Relaxed structures from a DFT study of an O vacancy holding one H in amorphous In-Ga-Zn oxide (In:Ga:Zn = 5:1:6)

They can include metastable forms and reference structures, such as a clean host or a free molecule. Learned potentials proposed many of the starting structures, and made any amorphous part.

A periodic cell (Ga6HIn30O89Zn36, charge +1), relaxed in HSE06:
162
Lattice="12.7801 0 0 0 12.7801 0 0 0 12.7801" pbc="T T T"
O 8.038 5.004 0.026
Zn 11.809 1.467 0.24
Zn 1.894 3.117 0.217
Zn 8.219 6.992 0.186
O 2.145 10.407 0.27
Zn 9.77 3.986 0.36
Zn 2.193 5.648 0.392
O 12.147 9.939 0.359
O 7.222 0.024 0.494
O 5.437 9.634 0.54
O 4.195 0.205 0.842
In 11.765 6.244 0.762
Zn 4.409 8.037 0.822
O 5.416 2.783 1.044
H 2.956 4.12 0.991
O 10.78 12.645 0.98
In 8.853 1.029 1.223
O 0.43 2.284 1.212
Zn 6.856 4.03 1.389
In 5.681 11.563 1.351
O 8.523 3.004 1.77
O 0.778 5.553 1.789
In 8.566 9.76 1.799
O 8.007 7.822 1.873
O 10.854 4.576 1.997
Ga 4.773 1.544 2.164
Zn 2.42 10.166 2.234
O 1.278 8.604 2.344
O 11.219 7.481 2.372
In 12.09 9.345 2.382
Zn 1.057 1.184 2.739
Zn 12.63 3.966 2.661
O 4.337 7.687 2.729
O 10.246 10.33 2.816
O 4.173 10.702 2.777
O 6.998 10.663 2.825
O 6.546 5.168 2.904
Zn 10.669 12.276 3.032
O 1.861 12.042 3.123
O 5.661 0.287 3.199
O 8.983 0.438 3.26
O 3.301 1.713 3.253
Zn 7.748 6.637 3.282
In 9.391 3.882 3.428
In 1.481 6.688 3.432
In 5.539 9.223 3.426
O 3.011 5.232 3.65
O 12.305 0.232 3.651
In 4.931 6.008 3.83
O 0.733 2.802 3.969
Ga 11.001 6.667 3.992
Zn 7.361 12.31 4.005
In 3.769 12.367 4.005
O 9.32 5.874 4.227
O 12.423 5.56 4.343
O 12.371 10.143 4.314
In 2.663 3.385 4.397
O 6.565 7.613 4.543
Ga 0.649 11.649 4.522
O 7.851 3.002 4.625
O 10.72 2.974 4.77
Zn 10.405 9.799 4.84
Zn 12.259 1.563 5.127
O 8.503 10.29 5.22
In 9.178 1.565 5.347
O 1.791 7.571 5.27
O 11.023 7.97 5.289
O 5.074 9.785 5.382
O 1.915 10.4 5.58
O 5.066 5.066 5.71
Zn 0.449 8.945 5.67
Zn 3.287 8.966 5.76
O 10.416 12.741 5.844
O 7.679 0.09 5.909
In 6.616 3.757 6.003
In 7.16 8.941 6.023
O 3.9 12.504 6.011
In 12.011 4.472 6.107
Zn 8.941 6.14 6.138
O 0.511 12.607 6.116
O 3.031 2.663 6.222
Ga 9.104 11.546 6.442
O 12.401 2.54 6.87
O 10.732 10.287 6.879
Zn 5.098 11.157 6.922
O 1.119 4.827 7.059
O 7.631 5.123 7.111
O 10.505 5.456 7.149
O 3.723 7.579 7.128
O 8.661 7.845 7.105
Zn 11.758 11.951 7.142
Zn 5.159 6.184 7.216
In 2.09 11.724 7.25
In 4.27 1.394 7.291
O 9.094 2.247 7.448
In 1.798 6.726 7.444
In 10.768 8.2 7.409
O 0.221 8.241 7.549
O 6.047 2.503 7.58
In 1.567 2.815 7.724
O 6.322 9.747 7.707
In 7.511 0.902 8.05
Zn 11.015 1.99 8.147
O 3.529 10.378 8.068
O 2.471 0.764 8.242
O 8.618 11.759 8.206
O 5.611 12.688 8.162
In 9.065 4.273 8.382
Zn 4.79 8.713 8.389
O 11.393 0.214 8.771
O 5.858 6.921 8.811
Zn 7.75 7.465 8.841
O 0.83 11.154 8.956
O 3.476 3.023 9.06
Zn 7.338 10.626 9.07
Zn 12.717 9.414 9.191
O 2.688 6.353 9.51
O 10.966 8.449 9.534
Zn 5.628 3.07 9.582
O 10.622 3.324 9.576
O 0.65 2.236 9.671
O 12.507 5.873 9.682
O 8.822 6.017 9.717
Zn 9.853 12.271 9.676
Zn 0.204 0.082 9.859
O 7.67 3.513 9.922
O 8.005 9.027 9.994
In 2.786 10.177 10.008
Zn 4.925 12.426 9.964
O 8.437 0.78 10.078
Zn 2.568 1.551 10.071
Zn 3.043 4.495 10.194
O 4.516 8.956 10.369
In 12.496 3.943 10.498
In 10.711 6.434 10.477
O 1.244 8.965 10.648
O 6.378 11.295 10.648
O 5.577 1.404 10.703
Zn 9.21 2.443 10.692
O 5.089 4.738 10.652
Zn 1.155 6.801 10.659
In 4.54 6.852 10.656
O 3.184 12.062 10.691
In 7.155 5.264 10.932
O 10.65 11.113 10.992
In 9.73 9.265 11.162
Zn 7.14 0.191 11.379
O 1.554 4.472 11.502
In 6.472 9.355 11.539
O 6.517 7.175 11.735
O 0.203 12.722 11.91
O 2.717 1.684 11.984
O 11.217 4.881 11.989
O 10.059 7.441 12.211
Zn 4.678 1.877 12.288
O 10.035 2.107 12.439
O 3.438 6.921 12.467
O 0.489 7.289 12.469
Ga 0.94 9.075 12.519
Ga 11.596 11.572 12.481
O 8.338 9.887 12.582
In 2.372 12.441 12.559
